Relaxed structures from a DFT study of a free-standing (010) film of 6 cation layers cut from antipolar orthorhombic (Pbca) HfO2; indexed on a 10.0 × 5.2 × 5.0 Å cell, bare

They can include metastable forms, forms that only their symmetry keeps from distorting, and reference structures, such as a clean host or a free molecule. Many lattices were held, and may come from another functional. Learned potentials proposed many of the starting structures, and made any amorphous part.

A film (24 Hf and 48 O atoms), relaxed in r2SCAN+rVV10:
72
Lattice="5.0416 0 0 0 9.9764 0 0 0 29.2" pbc="T T F"
O 2.665 0.001 7.016
O 4.911 4.989 7.017
O 2.204 2.837 7.296
O 0.33 7.826 7.297
Hf 3.775 3.788 8.046
Hf 3.801 8.776 8.046
Hf 1.568 1.222 8.211
Hf 0.965 6.21 8.211
O 4.672 2.098 8.63
O 2.903 7.086 8.629
O 2.424 4.815 9.341
O 0.109 9.803 9.341
O 4.957 4.8 9.516
O 2.618 9.788 9.516
O 2.113 2.206 9.972
O 0.421 7.194 9.972
Hf 3.894 1.152 10.487
Hf 3.681 6.14 10.487
Hf 1.232 3.855 10.857
Hf 1.301 8.843 10.857
O 4.461 2.896 11.354
O 3.114 7.884 11.354
O 0.076 0.234 11.906
O 2.457 5.223 11.906
O 2.603 0.275 12.087
O 4.971 5.263 12.087
O 1.895 2.907 12.631
O 0.639 7.895 12.631
Hf 3.759 3.845 13.116
Hf 3.816 8.833 13.116
Hf 1.288 1.163 13.486
Hf 1.246 6.151 13.486
O 4.435 2.111 13.949
O 3.141 7.099 13.949
O 2.519 4.765 14.631
O 5.039 4.765 14.569
O 0.015 9.754 14.631
O 2.536 9.754 14.57
O 1.914 2.111 15.251
O 0.621 7.099 15.251
Hf 3.809 1.163 15.714
Hf 3.767 6.151 15.714
Hf 1.239 3.845 16.084
Hf 1.296 8.833 16.084
O 4.416 2.907 16.569
O 3.16 7.895 16.569
O 0.083 0.275 17.113
O 2.451 5.263 17.113
O 2.597 0.234 17.294
O 4.979 5.223 17.294
O 1.941 2.896 17.846
O 0.594 7.884 17.846
Hf 3.754 3.855 18.344
Hf 3.823 8.843 18.343
Hf 1.374 1.152 18.713
Hf 1.161 6.14 18.713
O 4.635 2.206 19.228
O 2.943 7.194 19.228
O 2.437 4.8 19.684
O 0.098 9.788 19.684
O 4.946 4.815 19.859
O 2.631 9.804 19.859
O 2.153 2.099 20.57
O 0.384 7.086 20.571
Hf 4.091 1.222 20.989
Hf 3.487 6.211 20.989
Hf 1.255 3.788 21.154
Hf 1.282 8.776 21.154
O 4.726 2.838 21.904
O 2.853 7.826 21.903
O 0.146 0.002 22.184
O 2.392 4.989 22.183

A film (24 Hf and 48 O atoms), relaxed in r2SCAN+rVV10:
72
Lattice="5.0416 0 0 0 9.9764 0 0 0 29.1" pbc="T T F"
O 2.456 4.867 6.991
O 0.058 9.856 6.991
O 2.415 2.127 7.061
O 0.101 7.115 7.061
Hf 1.207 1.011 8.071
Hf 1.308 5.999 8.071
Hf 3.255 3.499 8.177
Hf 4.302 8.487 8.177
O 4.706 2.154 8.76
O 2.851 7.142 8.76
O 4.92 4.789 9.147
O 2.637 9.778 9.147
O 2.384 4.815 9.564
O 0.131 9.804 9.564
O 2.171 2.333 9.743
O 0.344 7.321 9.743
Hf 3.805 1.126 10.397
Hf 3.752 6.114 10.398
Hf 1.158 3.82 10.847
Hf 1.358 8.808 10.847
O 4.403 2.872 11.327
O 3.154 7.86 11.327
O 0.028 0.22 11.943
O 2.488 5.209 11.942
O 2.547 0.26 11.953
O 5.011 5.248 11.953
O 1.865 2.866 12.546
O 0.652 7.854 12.546
Hf 3.738 3.841 13.055
Hf 3.82 8.83 13.055
Hf 1.229 1.144 13.432
Hf 1.288 6.133 13.432
O 4.387 2.096 13.912
O 3.171 7.084 13.912
O 0.008 4.745 14.459
O 2.509 9.733 14.459
O 2.529 4.745 14.642
O 5.029 9.733 14.642
O 1.866 2.096 15.188
O 0.651 7.084 15.188
Hf 3.75 1.145 15.669
Hf 3.809 6.133 15.669
Hf 1.218 3.842 16.046
Hf 1.299 8.83 16.046
O 4.386 2.867 16.554
O 3.173 7.855 16.554
O 0.027 0.262 17.148
O 2.491 5.25 17.148
O 2.549 0.222 17.158
O 5.01 5.21 17.158
O 1.883 2.874 17.774
O 0.634 7.863 17.774
Hf 3.68 3.823 18.254
Hf 3.88 8.811 18.253
Hf 1.285 1.129 18.703
Hf 1.233 6.117 18.703
O 4.693 2.336 19.357
O 2.866 7.324 19.357
O 4.906 4.819 19.536
O 2.654 9.807 19.536
O 2.4 4.793 19.954
O 0.118 9.782 19.955
O 2.186 2.158 20.34
O 0.333 7.146 20.34
Hf 0.736 3.504 20.924
Hf 1.782 8.492 20.924
Hf 3.729 1.016 21.029
Hf 3.831 6.005 21.029
O 4.934 2.135 22.04
O 2.627 7.123 22.04
O 4.982 4.875 22.109
O 2.577 9.864 22.109

A film (24 Hf and 48 O atoms), relaxed in r2SCAN+rVV10:
72
Lattice="5.0416 0 0 0 9.9764 0 0 0 29.1" pbc="T T F"
O 4.895 4.983 6.977
O 2.647 9.971 6.976
O 2.185 2.831 7.258
O 0.314 7.819 7.258
Hf 3.759 3.78 8.006
Hf 3.783 8.769 8.005
Hf 1.55 1.215 8.171
Hf 0.95 6.204 8.171
O 4.653 2.089 8.588
O 2.889 7.077 8.588
O 2.41 4.808 9.306
O 0.089 9.796 9.307
O 4.943 4.79 9.474
O 2.599 9.778 9.474
O 2.094 2.198 9.932
O 0.407 7.185 9.933
Hf 3.871 1.142 10.45
Hf 3.67 6.13 10.45
Hf 1.216 3.849 10.819
Hf 1.284 8.837 10.819
O 4.444 2.886 11.316
O 3.097 7.874 11.316
O 0.051 0.221 11.874
O 2.449 5.21 11.874
O 2.58 0.268 12.042
O 4.962 5.256 12.042
O 1.872 2.9 12.595
O 0.628 7.888 12.595
Hf 3.743 3.833 13.075
Hf 3.798 8.821 13.075
Hf 1.258 1.157 13.448
Hf 1.241 6.145 13.448
O 4.398 2.095 13.911
O 3.143 7.083 13.911
O 5.031 4.74 14.509
O 2.51 9.728 14.509
O 2.511 4.758 14.632
O 5.03 9.747 14.632
O 1.877 2.1 15.202
O 0.622 7.088 15.201
Hf 3.752 1.14 15.682
Hf 3.788 6.128 15.682
Hf 1.208 3.845 16.056
Hf 1.291 8.833 16.056
O 4.383 2.864 16.569
O 3.157 7.852 16.568
O 2.547 0.224 17.177
O 0.023 0.255 17.154
O 2.475 5.243 17.153
O 4.993 5.213 17.178
O 1.874 2.872 17.789
O 0.624 7.86 17.788
Hf 3.671 3.818 18.267
Hf 3.869 8.806 18.267
Hf 1.279 1.126 18.717
Hf 1.219 6.114 18.717
O 4.683 2.331 19.37
O 2.856 7.32 19.369
O 4.896 4.813 19.553
O 2.644 9.802 19.553
O 2.39 4.789 19.965
O 0.108 9.778 19.966
O 2.176 2.153 20.355
O 0.321 7.142 20.354
Hf 0.726 3.499 20.938
Hf 1.772 8.487 20.938
Hf 3.72 1.011 21.043
Hf 3.82 5.999 21.043
O 4.926 2.129 22.053
O 4.971 4.87 22.124
O 2.615 7.118 22.053
O 2.569 9.857 22.124
